Relaxed surfaces of Ta3Ga2N (P4132)

Miller indices refer to the conventional cell with roughly a = 7.0 Å. A slab's termination, or an adsorbate's site, needn't be the most stable one. Unless it was free, the lattice is the bulk crystal's, which may come from another functional.

A (110) slab (16 Ga, 8 N and 24 Ta atoms), relaxed in r2SCAN:
48
Lattice="6.9799 0 0 0 9.8711 0 0 0 23.99" pbc="T T F"
Ga 3.957 2.412 7.605
Ga 4.768 4.992 7.605
Ta 5.421 7.706 7.672
Ta 3.304 9.569 7.672
Ga 5.883 0.598 7.992
Ga 2.842 6.805 7.992
N 0.872 3.702 8.422
Ta 1.431 1.686 8.759
Ta 0.314 5.717 8.759
Ta 0.872 8.637 9.039
Ta 6.081 3.232 9.476
Ta 2.644 4.171 9.476
N 6.094 7.418 9.572
N 2.631 9.857 9.572
Ta 4.362 8.637 10.093
Ta 3.782 1.65 10.391
Ta 4.943 5.754 10.391
Ga 6.453 0.686 10.668
N 4.362 3.702 10.742
Ga 2.271 6.718 10.668
Ga 1.266 2.44 11.423
Ga 0.479 4.963 11.423
Ta 6.658 7.809 11.617
Ta 2.067 9.465 11.617
Ta 5.557 2.874 12.373
Ta 3.168 4.53 12.373
Ga 4.756 0.028 12.567
Ga 3.969 7.375 12.567
N 0.872 8.637 13.248
Ga 2.963 1.782 13.322
Ga 5.761 5.621 13.322
Ta 0.292 0.818 13.599
Ta 1.453 6.585 13.599
Ta 0.872 3.702 13.897
N 6.121 2.482 14.418
N 2.604 4.921 14.418
Ta 6.134 8.168 14.514
Ta 2.591 9.107 14.514
Ta 4.362 3.702 14.951
Ta 4.921 0.782 15.231
Ta 3.804 6.621 15.231
N 4.362 8.637 15.568
Ga 2.393 1.87 15.998
Ga 6.332 5.533 15.998
Ta 6.794 2.77 16.318
Ta 1.931 4.633 16.318
Ga 0.467 0.056 16.385
Ga 1.278 7.347 16.385

A (110) slab with O added as an adsorbate (16 Ga, 8 N, 1 O and 24 Ta atoms), relaxed in r2SCAN with the first 24 atoms held:
49
Lattice="6.9799 0 0 0 9.8711 0 0 0 23.99" pbc="T T F"
Ga 3.957 2.412 6.355
Ga 4.768 4.992 6.355
Ta 5.421 7.706 6.422
Ta 3.304 9.569 6.422
Ga 5.883 0.598 6.742
Ga 2.842 6.805 6.742
N 0.872 3.702 7.172
Ta 1.431 1.686 7.509
Ta 0.314 5.717 7.509
Ta 0.872 8.637 7.789
Ta 6.081 3.232 8.226
Ta 2.644 4.171 8.226
N 6.094 7.418 8.322
N 2.631 9.857 8.322
Ta 4.362 8.637 8.843
Ta 3.782 1.65 9.141
Ta 4.943 5.754 9.141
Ga 6.453 0.686 9.418
Ga 2.271 6.718 9.418
N 4.362 3.702 9.492
Ga 1.266 2.44 10.173
Ga 0.479 4.963 10.173
Ta 6.658 7.809 10.367
Ta 2.067 9.465 10.367
Ta 5.555 2.871 11.145
Ta 3.17 4.532 11.145
Ga 4.76 0.031 11.314
Ga 3.965 7.373 11.314
Ga 2.977 1.803 12.007
Ga 5.748 5.601 12.007
N 0.873 8.637 11.995
Ta 0.284 0.816 12.335
Ta 1.461 6.588 12.335
Ta 0.873 3.702 12.729
N 6.115 2.477 13.198
N 2.61 4.927 13.198
Ta 6.115 8.178 13.23
Ta 2.611 9.096 13.23
Ta 4.363 3.702 13.77
Ta 4.904 0.786 13.988
Ta 3.821 6.617 13.988
N 4.363 8.637 14.323
Ga 2.349 1.739 14.506
Ga 6.376 5.665 14.506
Ga 0.447 0.015 15.146
Ga 1.299 7.389 15.146
Ta 6.812 2.712 15.166
Ta 1.913 4.691 15.167
O 0.871 3.703 16.476
